Relaxed structures from a DFT study of the reaction AsH3(g) → AsH2* + H* (dissociative adsorption; AsH2 goes to the Si atom and H to the Ge atom) at two neighbouring rebonded atoms at a step's foot (bare Si and bare Ge) on otherwise H-covered Si(001)-2×1 with rebonded SB steps

They can include metastable forms and reference structures, such as a clean host or a free molecule. Learned potentials proposed many of the starting structures, and made any amorphous part.

A slab (AsGeH93Si203), relaxed in r2SCAN+rVV10 with the first 128 atoms held:
298
Lattice="15.3748 0 0 0 30.7495 0 0 0 25" pbc="T T F"
H 1.922 0.789 6
H 5.766 0.789 6
H 9.609 0.789 6
H 13.453 0.789 6
H 1.922 3.055 6
H 5.766 3.055 6
H 9.609 3.055 6
H 13.453 3.055 6
H 1.922 4.633 6
H 5.766 4.633 6
H 9.609 4.633 6
H 13.453 4.633 6
H 1.922 6.899 6
H 5.766 6.899 6
H 9.609 6.899 6
H 13.453 6.899 6
H 1.922 8.476 6
H 5.766 8.476 6
H 9.609 8.476 6
H 13.453 8.476 6
H 1.922 10.742 6
H 5.766 10.742 6
H 9.609 10.742 6
H 13.453 10.742 6
H 1.922 12.32 6
H 5.766 12.32 6
H 9.609 12.32 6
H 13.453 12.32 6
H 1.922 14.586 6
H 5.766 14.586 6
H 9.609 14.586 6
H 13.453 14.586 6
H 1.922 16.164 6
H 5.766 16.164 6
H 9.609 16.164 6
H 13.453 16.164 6
H 1.922 18.43 6
H 5.766 18.43 6
H 9.609 18.43 6
H 13.453 18.43 6
H 1.922 20.007 6
H 5.766 20.007 6
H 9.609 20.007 6
H 13.453 20.007 6
H 1.922 22.273 6
H 5.766 22.273 6
H 9.609 22.273 6
H 13.453 22.273 6
H 1.922 23.851 6
H 5.766 23.851 6
H 9.609 23.851 6
H 13.453 23.851 6
H 1.922 26.117 6
H 5.766 26.117 6
H 9.609 26.117 6
H 13.453 26.117 6
H 1.922 27.695 6
H 5.766 27.695 6
H 9.609 27.695 6
H 13.453 27.695 6
H 1.922 29.961 6
H 5.766 29.961 6
H 9.609 29.961 6
H 13.453 29.961 6
Si 1.922 1.922 6.968
Si 5.766 1.922 6.968
Si 9.609 1.922 6.968
Si 13.453 1.922 6.968
Si 1.922 5.766 6.968
Si 5.766 5.766 6.968
Si 9.609 5.766 6.968
Si 13.453 5.766 6.968
Si 1.922 9.609 6.968
Si 5.766 9.609 6.968
Si 9.609 9.609 6.968
Si 13.453 9.609 6.968
Si 1.922 13.453 6.968
Si 5.766 13.453 6.968
Si 9.609 13.453 6.968
Si 13.453 13.453 6.968
Si 1.922 17.297 6.968
Si 5.766 17.297 6.968
Si 9.609 17.297 6.968
Si 13.453 17.297 6.968
Si 1.922 21.14 6.968
Si 5.766 21.14 6.968
Si 9.609 21.14 6.968
Si 13.453 21.14 6.968
Si 1.922 24.984 6.968
Si 5.766 24.984 6.968
Si 9.609 24.984 6.968
Si 13.453 24.984 6.968
Si 1.922 28.828 6.968
Si 5.766 28.828 6.968
Si 9.609 28.828 6.968
Si 13.453 28.828 6.968
Si 0 1.922 8.327
Si 3.844 1.922 8.327
Si 7.687 1.922 8.327
Si 11.531 1.922 8.327
Si 0 5.766 8.327
Si 3.844 5.766 8.327
Si 7.687 5.766 8.327
Si 11.531 5.766 8.327
Si 0 9.609 8.327
Si 3.844 9.609 8.327
Si 7.687 9.609 8.327
Si 11.531 9.609 8.327
Si 0 13.453 8.327
Si 3.844 13.453 8.327
Si 7.687 13.453 8.327
Si 11.531 13.453 8.327
Si 0 17.297 8.327
Si 3.844 17.297 8.327
Si 7.687 17.297 8.327
Si 11.531 17.297 8.327
Si 0 21.14 8.327
Si 3.844 21.14 8.327
Si 7.687 21.14 8.327
Si 11.531 21.14 8.327
Si 0 24.984 8.327
Si 3.844 24.984 8.327
Si 7.687 24.984 8.327
Si 11.531 24.984 8.327
Si 0 28.828 8.327
Si 3.844 28.828 8.327
Si 7.687 28.828 8.327
Si 11.531 28.828 8.327
Si -0.001 3.844 9.629
Si 3.842 3.844 9.63
Si 7.689 3.844 9.629
Si 11.532 3.844 9.629
Si 3.854 11.526 9.615
Si 7.685 11.527 9.619
Si 11.564 11.528 9.616
Si 15.337 11.527 9.624
Si 3.863 26.911 9.616
Si 7.668 26.911 9.616
Si 11.551 26.911 9.615
Si 15.355 26.911 9.615
Si 3.865 15.38 9.669
Si 7.667 15.38 9.669
Si 11.559 15.38 9.67
Si 15.344 15.379 9.67
Si 3.875 19.218 9.711
Si 7.655 19.219 9.71
Si 11.564 19.219 9.71
Si 15.341 19.219 9.71
Si 3.868 23.057 9.669
Si 7.662 23.057 9.668
Si 11.556 23.057 9.668
Si 15.35 23.057 9.668
Si 3.836 7.716 9.789
Si 7.693 7.716 9.787
Si 11.543 7.716 9.794
Si 15.365 7.718 9.795
Si 3.845 30.719 9.795
Si 7.686 30.719 9.795
Si 11.533 30.719 9.794
Si 15.372 30.719 9.794
Si 1.92 3.843 10.944
Si 5.766 3.839 10.942
Si 9.611 3.844 10.943
Si 13.453 3.846 10.946
Si 1.913 11.495 10.868
Si 9.629 11.498 10.877
Si 5.769 11.589 10.944
Si 1.921 26.939 10.869
Si 9.609 26.941 10.869
Si 13.443 11.561 10.989
Si 1.918 15.378 10.953
Si 9.613 15.376 10.955
Si 1.92 19.217 11.006
Si 9.609 19.22 11.004
Si 1.921 23.055 10.953
Si 9.609 23.057 10.952
Si 5.765 26.857 10.957
Si 13.453 26.857 10.958
Si 5.766 15.434 11.067
Si 13.451 15.412 11.082
Si 5.765 23.009 11.072
Si 13.453 23.009 11.072
Si 1.918 7.758 11.232
Si 5.765 7.758 11.222
Si 9.612 7.765 11.223
Si 5.765 19.22 11.173
Si 13.453 19.217 11.173
Si 1.921 30.679 11.234
Si 5.766 30.658 11.245
Si 9.609 30.68 11.234
Si 13.453 30.66 11.245
Si 13.455 7.802 11.258
Si 1.908 13.39 12.162
Si 9.658 13.394 12.173
Si 1.921 25.043 12.161
Si 9.609 25.044 12.16
Si 5.753 13.475 12.332
Si 1.918 17.267 12.303
Si 9.614 17.27 12.301
Si 1.921 21.167 12.304
Si 9.609 21.169 12.302
Si 5.765 24.967 12.338
Si 13.453 24.967 12.337
Si 1.92 2.009 12.429
Si 5.765 2.003 12.428
Si 9.611 2.011 12.429
Si 13.453 2.004 12.425
Si 1.918 5.679 12.427
Si 5.763 5.68 12.424
Si 9.616 5.685 12.419
Si 13.454 5.694 12.418
Si 13.424 13.459 12.36
Si 1.907 9.846 12.525
Si 9.762 9.838 12.52
Si 5.726 9.857 12.529
Si 1.921 28.588 12.525
Si 9.609 28.589 12.525
Si 13.38 9.879 12.603
Si 5.763 17.274 12.556
Si 13.451 17.269 12.551
Si 5.765 21.165 12.556
Si 13.452 21.164 12.554
Si 5.765 28.557 12.56
Si 13.453 28.558 12.559
Si 7.754 10.685 13.472
Si 7.76 13.192 13.535
Si 3.844 2.637 13.642
Si 7.687 2.64 13.641
Si 11.534 2.642 13.641
Si 15.372 2.64 13.642
Si 3.841 5.047 13.639
Si 7.691 5.052 13.629
Si 11.537 5.054 13.636
Si 15.368 5.051 13.639
Si 0.048 13.119 13.567
Si 3.773 13.141 13.565
Si 11.468 13.092 13.634
Si 0.062 25.303 13.567
Si 3.781 25.303 13.567
Si 7.749 25.304 13.566
Si 11.469 25.306 13.566
Si 3.807 10.644 13.731
Si 15.371 10.612 13.728
Si 0.023 27.802 13.736
Si 3.819 27.801 13.736
Si 7.711 27.802 13.736
Si 11.507 27.803 13.736
Si 0.111 17.177 13.803
Si 3.725 17.182 13.802
Si 7.804 17.192 13.798
Si 11.417 17.192 13.805
Si 0.114 21.255 13.803
Si 3.727 21.256 13.803
Si 7.803 21.26 13.802
Si 11.415 21.263 13.802
Ge 11.516 10.47 14.183
Si 0.702 15.058 14.895
Si 3.123 15.072 14.901
Si 8.426 15.095 14.907
Si 10.845 15.076 14.887
Si 0.711 23.369 14.9
Si 3.131 23.369 14.9
Si 8.399 23.372 14.9
Si 10.82 23.374 14.899
H -0.001 2.114 15.04
H 3.845 2.114 15.041
H 7.687 2.124 15.043
H 11.531 2.117 15.04
H 3.847 5.576 15.037
H 7.688 5.583 15.03
H 11.529 5.58 15.035
H 15.373 5.576 15.037
Si 0.712 19.216 14.979
Si 3.126 19.219 14.98
Si 8.405 19.226 14.98
Si 10.819 19.228 14.978
H 0.051 10.137 15.144
H 3.825 10.142 15.14
H 0.039 28.293 15.146
H 3.804 28.293 15.146
H 7.727 28.294 15.146
H 11.491 28.295 15.145
As 7.847 9.841 15.739
H 7.953 8.353 15.898
H 0.228 15.068 16.313
H 3.613 15.066 16.313
H 7.914 15.069 16.312
H 11.297 15.109 16.312
H 0.227 23.369 16.313
H 3.615 23.369 16.314
H 7.914 23.372 16.313
H 11.304 23.373 16.313
H 0.221 19.218 16.39
H 3.621 19.218 16.39
H 7.907 19.223 16.389
H 11.31 19.229 16.389
H 9.009 10.299 16.563
H 6.695 10.139 16.652

A slab (AsGeH93Si203), relaxed in r2SCAN+rVV10 with the first 128 atoms held:
298
Lattice="15.3748 0 0 0 30.7495 0 0 0 25" pbc="T T F"
H 1.922 0.789 6
H 5.766 0.789 6
H 9.609 0.789 6
H 13.453 0.789 6
H 1.922 3.055 6
H 5.766 3.055 6
H 9.609 3.055 6
H 13.453 3.055 6
H 1.922 4.633 6
H 5.766 4.633 6
H 9.609 4.633 6
H 13.453 4.633 6
H 1.922 6.899 6
H 5.766 6.899 6
H 9.609 6.899 6
H 13.453 6.899 6
H 1.922 8.476 6
H 5.766 8.476 6
H 9.609 8.476 6
H 13.453 8.476 6
H 1.922 10.742 6
H 5.766 10.742 6
H 9.609 10.742 6
H 13.453 10.742 6
H 1.922 12.32 6
H 5.766 12.32 6
H 9.609 12.32 6
H 13.453 12.32 6
H 1.922 14.586 6
H 5.766 14.586 6
H 9.609 14.586 6
H 13.453 14.586 6
H 1.922 16.164 6
H 5.766 16.164 6
H 9.609 16.164 6
H 13.453 16.164 6
H 1.922 18.43 6
H 5.766 18.43 6
H 9.609 18.43 6
H 13.453 18.43 6
H 1.922 20.007 6
H 5.766 20.007 6
H 9.609 20.007 6
H 13.453 20.007 6
H 1.922 22.273 6
H 5.766 22.273 6
H 9.609 22.273 6
H 13.453 22.273 6
H 1.922 23.851 6
H 5.766 23.851 6
H 9.609 23.851 6
H 13.453 23.851 6
H 1.922 26.117 6
H 5.766 26.117 6
H 9.609 26.117 6
H 13.453 26.117 6
H 1.922 27.695 6
H 5.766 27.695 6
H 9.609 27.695 6
H 13.453 27.695 6
H 1.922 29.961 6
H 5.766 29.961 6
H 9.609 29.961 6
H 13.453 29.961 6
Si 1.922 1.922 6.968
Si 5.766 1.922 6.968
Si 9.609 1.922 6.968
Si 13.453 1.922 6.968
Si 1.922 5.766 6.968
Si 5.766 5.766 6.968
Si 9.609 5.766 6.968
Si 13.453 5.766 6.968
Si 1.922 9.609 6.968
Si 5.766 9.609 6.968
Si 9.609 9.609 6.968
Si 13.453 9.609 6.968
Si 1.922 13.453 6.968
Si 5.766 13.453 6.968
Si 9.609 13.453 6.968
Si 13.453 13.453 6.968
Si 1.922 17.297 6.968
Si 5.766 17.297 6.968
Si 9.609 17.297 6.968
Si 13.453 17.297 6.968
Si 1.922 21.14 6.968
Si 5.766 21.14 6.968
Si 9.609 21.14 6.968
Si 13.453 21.14 6.968
Si 1.922 24.984 6.968
Si 5.766 24.984 6.968
Si 9.609 24.984 6.968
Si 13.453 24.984 6.968
Si 1.922 28.828 6.968
Si 5.766 28.828 6.968
Si 9.609 28.828 6.968
Si 13.453 28.828 6.968
Si 0 1.922 8.327
Si 3.844 1.922 8.327
Si 7.687 1.922 8.327
Si 11.531 1.922 8.327
Si 0 5.766 8.327
Si 3.844 5.766 8.327
Si 7.687 5.766 8.327
Si 11.531 5.766 8.327
Si 0 9.609 8.327
Si 3.844 9.609 8.327
Si 7.687 9.609 8.327
Si 11.531 9.609 8.327
Si 0 13.453 8.327
Si 3.844 13.453 8.327
Si 7.687 13.453 8.327
Si 11.531 13.453 8.327
Si 0 17.297 8.327
Si 3.844 17.297 8.327
Si 7.687 17.297 8.327
Si 11.531 17.297 8.327
Si 0 21.14 8.327
Si 3.844 21.14 8.327
Si 7.687 21.14 8.327
Si 11.531 21.14 8.327
Si 0 24.984 8.327
Si 3.844 24.984 8.327
Si 7.687 24.984 8.327
Si 11.531 24.984 8.327
Si 0 28.828 8.327
Si 3.844 28.828 8.327
Si 7.687 28.828 8.327
Si 11.531 28.828 8.327
Si -0.001 3.844 9.629
Si 3.842 3.844 9.63
Si 7.688 3.844 9.63
Si 11.532 3.844 9.629
Si 3.855 11.524 9.616
Si 7.686 11.529 9.617
Si 11.564 11.526 9.619
Si 15.339 11.527 9.623
Si 3.863 26.911 9.616
Si 7.668 26.911 9.615
Si 11.551 26.911 9.615
Si 15.355 26.911 9.615
Si 3.864 15.381 9.669
Si 7.666 15.38 9.669
Si 11.56 15.381 9.671
Si 15.345 15.38 9.669
Si 3.875 19.219 9.711
Si 7.654 19.219 9.71
Si 11.565 19.219 9.71
Si 15.341 19.219 9.71
Si 3.868 23.057 9.669
Si 7.662 23.057 9.668
Si 11.556 23.057 9.668
Si 15.35 23.057 9.668
Si 3.836 7.715 9.789
Si 7.691 7.715 9.786
Si 11.544 7.714 9.793
Si 15.366 7.717 9.795
Si 3.845 30.719 9.794
Si 7.686 30.719 9.794
Si 11.533 30.719 9.794
Si 15.372 30.719 9.794
Si 1.92 3.843 10.944
Si 5.765 3.84 10.943
Si 9.61 3.843 10.945
Si 13.453 3.846 10.946
Si 1.913 11.495 10.869
Si 9.623 11.505 10.883
Si 5.776 11.589 10.948
Si 1.921 26.94 10.869
Si 9.609 26.941 10.868
Si 13.445 11.563 10.988
Si 1.918 15.379 10.953
Si 9.611 15.385 10.955
Si 1.921 19.218 11.006
Si 9.61 19.223 11.004
Si 1.921 23.056 10.953
Si 9.609 23.059 10.951
Si 5.765 26.858 10.957
Si 13.453 26.858 10.957
Si 5.766 15.439 11.067
Si 13.452 15.415 11.082
Si 5.765 23.01 11.072
Si 13.453 23.01 11.072
Si 1.918 7.758 11.233
Si 5.765 7.756 11.222
Si 9.611 7.755 11.218
Si 5.765 19.221 11.173
Si 13.454 19.218 11.173
Si 1.921 30.679 11.234
Si 5.765 30.658 11.244
Si 9.61 30.679 11.233
Si 13.453 30.66 11.245
Si 13.456 7.8 11.257
Si 1.909 13.391 12.162
Si 9.66 13.404 12.177
Si 1.921 25.043 12.161
Si 9.609 25.045 12.16
Si 5.751 13.48 12.333
Si 1.919 17.268 12.304
Si 9.614 17.276 12.303
Si 1.921 21.168 12.304
Si 9.609 21.172 12.303
Si 5.765 24.968 12.338
Si 13.453 24.967 12.337
Si 1.92 2.009 12.428
Si 5.764 2.001 12.426
Si 9.611 2.009 12.428
Si 13.452 2.005 12.426
Si 1.918 5.678 12.427
Si 5.763 5.678 12.428
Si 9.613 5.681 12.425
Si 13.453 5.693 12.419
Si 13.427 13.462 12.357
Si 1.912 9.847 12.526
Si 5.733 9.848 12.535
Si 9.75 9.823 12.513
Si 1.921 28.588 12.525
Si 9.609 28.589 12.524
Si 13.386 9.879 12.599
Si 5.763 17.277 12.557
Si 13.452 17.271 12.552
Si 5.765 21.167 12.556
Si 13.453 21.165 12.554
Si 5.765 28.558 12.559
Si 13.453 28.559 12.559
Si 7.765 10.701 13.403
Si 7.759 13.206 13.534
Si 3.844 2.636 13.642
Si 7.686 2.634 13.639
Si 11.533 2.642 13.642
Si 15.372 2.64 13.642
Si 3.84 5.047 13.641
Si 7.688 5.044 13.635
Si 11.537 5.054 13.639
Si 15.368 5.051 13.64
Si 0.05 13.12 13.568
Si 3.773 13.142 13.566
Si 11.472 13.108 13.632
Si 0.062 25.303 13.567
Si 3.781 25.303 13.567
Si 7.749 25.306 13.566
Si 11.469 25.307 13.566
Si 0 10.614 13.729
Si 3.812 10.646 13.731
Si 0.023 27.802 13.736
Si 3.819 27.802 13.736
Si 7.711 27.804 13.736
Si 11.507 27.804 13.735
Si 0.112 17.178 13.804
Si 3.725 17.183 13.804
Si 7.804 17.198 13.799
Si 11.418 17.197 13.806
Si 0.114 21.256 13.803
Si 3.727 21.257 13.804
Si 7.803 21.263 13.802
Si 11.416 21.265 13.802
Ge 11.504 10.485 14.151
Si 0.703 15.059 14.897
Si 3.124 15.072 14.903
Si 8.426 15.103 14.911
Si 10.844 15.084 14.893
Si 0.711 23.37 14.9
Si 3.131 23.37 14.9
Si 8.399 23.375 14.901
Si 10.82 23.376 14.9
H -0.001 2.113 15.039
H 3.844 2.112 15.04
H 7.686 2.116 15.039
H 11.531 2.116 15.04
H 3.846 5.575 15.039
H 7.683 5.562 15.039
H 11.529 5.581 15.037
H 15.373 5.576 15.038
Si 0.712 19.217 14.98
Si 3.127 19.22 14.981
Si 8.405 19.23 14.982
Si 10.82 19.232 14.979
H 8.644 8.15 15.125
H 0.052 10.139 15.145
H 3.834 10.143 15.138
H 0.039 28.294 15.146
H 3.804 28.294 15.146
H 7.727 28.295 15.145
H 11.491 28.296 15.145
H 8.024 10.285 15.21
H 6.639 8.675 15.803
As 8.06 9.041 16.204
H 0.227 15.068 16.313
H 3.614 15.067 16.314
H 7.906 15.074 16.312
H 11.302 15.113 16.316
H 0.227 23.37 16.314
H 3.616 23.37 16.314
H 7.914 23.374 16.314
H 11.305 23.374 16.313
H 0.22 19.219 16.39
H 3.621 19.219 16.391
H 7.907 19.227 16.391
H 11.312 19.232 16.39

A slab (AsGeH93Si203), relaxed in r2SCAN+rVV10 with the first 128 atoms held:
298
Lattice="15.3748 0 0 0 30.7495 0 0 0 25" pbc="T T F"
H 1.922 0.789 6
H 5.766 0.789 6
H 9.609 0.789 6
H 13.453 0.789 6
H 1.922 3.055 6
H 5.766 3.055 6
H 9.609 3.055 6
H 13.453 3.055 6
H 1.922 4.633 6
H 5.766 4.633 6
H 9.609 4.633 6
H 13.453 4.633 6
H 1.922 6.899 6
H 5.766 6.899 6
H 9.609 6.899 6
H 13.453 6.899 6
H 1.922 8.476 6
H 5.766 8.476 6
H 9.609 8.476 6
H 13.453 8.476 6
H 1.922 10.742 6
H 5.766 10.742 6
H 9.609 10.742 6
H 13.453 10.742 6
H 1.922 12.32 6
H 5.766 12.32 6
H 9.609 12.32 6
H 13.453 12.32 6
H 1.922 14.586 6
H 5.766 14.586 6
H 9.609 14.586 6
H 13.453 14.586 6
H 1.922 16.164 6
H 5.766 16.164 6
H 9.609 16.164 6
H 13.453 16.164 6
H 1.922 18.43 6
H 5.766 18.43 6
H 9.609 18.43 6
H 13.453 18.43 6
H 1.922 20.007 6
H 5.766 20.007 6
H 9.609 20.007 6
H 13.453 20.007 6
H 1.922 22.273 6
H 5.766 22.273 6
H 9.609 22.273 6
H 13.453 22.273 6
H 1.922 23.851 6
H 5.766 23.851 6
H 9.609 23.851 6
H 13.453 23.851 6
H 1.922 26.117 6
H 5.766 26.117 6
H 9.609 26.117 6
H 13.453 26.117 6
H 1.922 27.695 6
H 5.766 27.695 6
H 9.609 27.695 6
H 13.453 27.695 6
H 1.922 29.961 6
H 5.766 29.961 6
H 9.609 29.961 6
H 13.453 29.961 6
Si 1.922 1.922 6.968
Si 5.766 1.922 6.968
Si 9.609 1.922 6.968
Si 13.453 1.922 6.968
Si 1.922 5.766 6.968
Si 5.766 5.766 6.968
Si 9.609 5.766 6.968
Si 13.453 5.766 6.968
Si 1.922 9.609 6.968
Si 5.766 9.609 6.968
Si 9.609 9.609 6.968
Si 13.453 9.609 6.968
Si 1.922 13.453 6.968
Si 5.766 13.453 6.968
Si 9.609 13.453 6.968
Si 13.453 13.453 6.968
Si 1.922 17.297 6.968
Si 5.766 17.297 6.968
Si 9.609 17.297 6.968
Si 13.453 17.297 6.968
Si 1.922 21.14 6.968
Si 5.766 21.14 6.968
Si 9.609 21.14 6.968
Si 13.453 21.14 6.968
Si 1.922 24.984 6.968
Si 5.766 24.984 6.968
Si 9.609 24.984 6.968
Si 13.453 24.984 6.968
Si 1.922 28.828 6.968
Si 5.766 28.828 6.968
Si 9.609 28.828 6.968
Si 13.453 28.828 6.968
Si 0 1.922 8.327
Si 3.844 1.922 8.327
Si 7.687 1.922 8.327
Si 11.531 1.922 8.327
Si 0 5.766 8.327
Si 3.844 5.766 8.327
Si 7.687 5.766 8.327
Si 11.531 5.766 8.327
Si 0 9.609 8.327
Si 3.844 9.609 8.327
Si 7.687 9.609 8.327
Si 11.531 9.609 8.327
Si 0 13.453 8.327
Si 3.844 13.453 8.327
Si 7.687 13.453 8.327
Si 11.531 13.453 8.327
Si 0 17.297 8.327
Si 3.844 17.297 8.327
Si 7.687 17.297 8.327
Si 11.531 17.297 8.327
Si 0 21.14 8.327
Si 3.844 21.14 8.327
Si 7.687 21.14 8.327
Si 11.531 21.14 8.327
Si 0 24.984 8.327
Si 3.844 24.984 8.327
Si 7.687 24.984 8.327
Si 11.531 24.984 8.327
Si 0 28.828 8.327
Si 3.844 28.828 8.327
Si 7.687 28.828 8.327
Si 11.531 28.828 8.327
Si -0.001 3.844 9.629
Si 3.842 3.844 9.63
Si 7.689 3.844 9.63
Si 11.532 3.844 9.629
Si 3.854 11.524 9.615
Si 7.688 11.529 9.618
Si 11.56 11.525 9.621
Si 15.339 11.527 9.622
Si 3.863 26.911 9.616
Si 7.668 26.911 9.616
Si 11.551 26.911 9.615
Si 15.355 26.911 9.615
Si 3.864 15.381 9.669
Si 7.666 15.38 9.668
Si 11.56 15.381 9.67
Si 15.345 15.38 9.669
Si 3.875 19.219 9.711
Si 7.654 19.219 9.71
Si 11.565 19.219 9.71
Si 15.341 19.219 9.71
Si 3.868 23.057 9.669
Si 7.662 23.057 9.668
Si 11.556 23.057 9.668
Si 15.35 23.057 9.668
Si 3.836 7.714 9.788
Si 7.692 7.715 9.787
Si 11.543 7.715 9.794
Si 15.367 7.717 9.795
Si 3.845 30.719 9.794
Si 7.686 30.719 9.794
Si 11.534 30.719 9.794
Si 15.372 30.719 9.794
Si 1.92 3.843 10.944
Si 5.765 3.84 10.943
Si 9.611 3.843 10.944
Si 13.453 3.846 10.946
Si 1.913 11.495 10.869
Si 9.621 11.5 10.892
Si 5.775 11.593 10.944
Si 1.922 26.94 10.869
Si 9.609 26.941 10.868
Si 13.445 11.564 10.985
Si 1.918 15.379 10.953
Si 9.612 15.385 10.954
Si 1.921 19.218 11.006
Si 9.61 19.223 11.003
Si 1.921 23.056 10.953
Si 9.609 23.059 10.951
Si 5.765 26.858 10.957
Si 13.453 26.858 10.957
Si 5.765 15.44 11.066
Si 13.452 15.415 11.081
Si 5.765 23.01 11.072
Si 13.453 23.01 11.072
Si 1.919 7.758 11.233
Si 5.765 7.755 11.221
Si 9.61 7.756 11.222
Si 5.765 19.222 11.173
Si 13.454 19.218 11.173
Si 1.921 30.679 11.234
Si 5.765 30.658 11.244
Si 9.61 30.679 11.233
Si 13.453 30.66 11.245
Si 13.457 7.799 11.256
Si 1.909 13.392 12.161
Si 9.659 13.405 12.176
Si 1.921 25.043 12.161
Si 9.609 25.045 12.16
Si 5.751 13.482 12.331
Si 1.919 17.268 12.304
Si 9.614 17.276 12.302
Si 1.921 21.168 12.304
Si 9.609 21.172 12.303
Si 5.765 24.968 12.338
Si 13.453 24.967 12.337
Si 1.92 2.009 12.429
Si 5.764 2.001 12.426
Si 9.612 2.009 12.428
Si 13.453 2.005 12.426
Si 1.919 5.678 12.427
Si 5.763 5.678 12.428
Si 9.614 5.68 12.424
Si 13.454 5.693 12.419
Si 13.428 13.462 12.356
Si 1.913 9.847 12.526
Si 9.748 9.819 12.533
Si 5.73 9.851 12.527
Si 1.921 28.588 12.525
Si 9.609 28.589 12.525
Si 13.392 9.879 12.593
Si 5.763 17.278 12.557
Si 13.452 17.272 12.552
Si 5.765 21.167 12.556
Si 13.453 21.166 12.554
Si 5.765 28.558 12.559
Si 13.453 28.559 12.559
Si 7.758 10.706 13.41
Si 7.758 13.208 13.532
Si 3.844 2.637 13.642
Si 7.687 2.633 13.638
Si 11.534 2.642 13.642
Si 15.372 2.64 13.642
Si 3.841 5.048 13.641
Si 7.69 5.043 13.633
Si 11.537 5.053 13.638
Si 15.369 5.051 13.64
Si 0.05 13.12 13.567
Si 3.773 13.142 13.565
Si 11.472 13.111 13.629
Si 0.062 25.303 13.567
Si 3.781 25.303 13.567
Si 7.75 25.306 13.566
Si 11.469 25.307 13.566
Si 0.002 10.614 13.727
Si 3.813 10.646 13.729
Si 0.023 27.802 13.736
Si 3.819 27.802 13.736
Si 7.711 27.804 13.736
Si 11.507 27.804 13.736
Si 0.112 17.178 13.804
Si 3.725 17.183 13.803
Si 7.804 17.198 13.799
Si 11.418 17.198 13.805
Si 0.114 21.256 13.803
Si 3.727 21.257 13.804
Si 7.803 21.263 13.802
Si 11.416 21.265 13.802
Ge 11.518 10.489 14.15
Si 0.703 15.059 14.896
Si 3.124 15.072 14.902
Si 8.425 15.104 14.912
Si 10.844 15.086 14.892
Si 0.711 23.369 14.9
Si 3.131 23.37 14.9
Si 8.399 23.375 14.9
Si 10.82 23.376 14.9
H -0.001 2.114 15.039
H 3.845 2.112 15.04
H 7.687 2.116 15.039
H 11.531 2.116 15.04
H 3.846 5.576 15.039
H 7.688 5.561 15.037
H 11.53 5.58 15.036
H 15.373 5.576 15.038
Si 0.712 19.217 14.979
Si 3.127 19.22 14.981
Si 8.405 19.231 14.982
Si 10.82 19.232 14.979
H 0.05 10.137 15.142
H 3.839 10.143 15.135
H 0.039 28.294 15.146
H 3.804 28.294 15.146
H 7.727 28.295 15.145
H 11.491 28.296 15.145
H 7.693 8.165 15.251
H 7.556 10.381 15.256
H 9.45 9.359 15.816
As 7.997 9.247 16.272
H 0.227 15.067 16.312
H 3.614 15.066 16.314
H 7.908 15.075 16.313
H 11.302 15.113 16.315
H 0.227 23.369 16.313
H 3.615 23.37 16.314
H 7.914 23.373 16.313
H 11.304 23.374 16.313
H 0.22 19.219 16.39
H 3.621 19.219 16.39
H 7.907 19.226 16.39
H 11.311 19.232 16.389
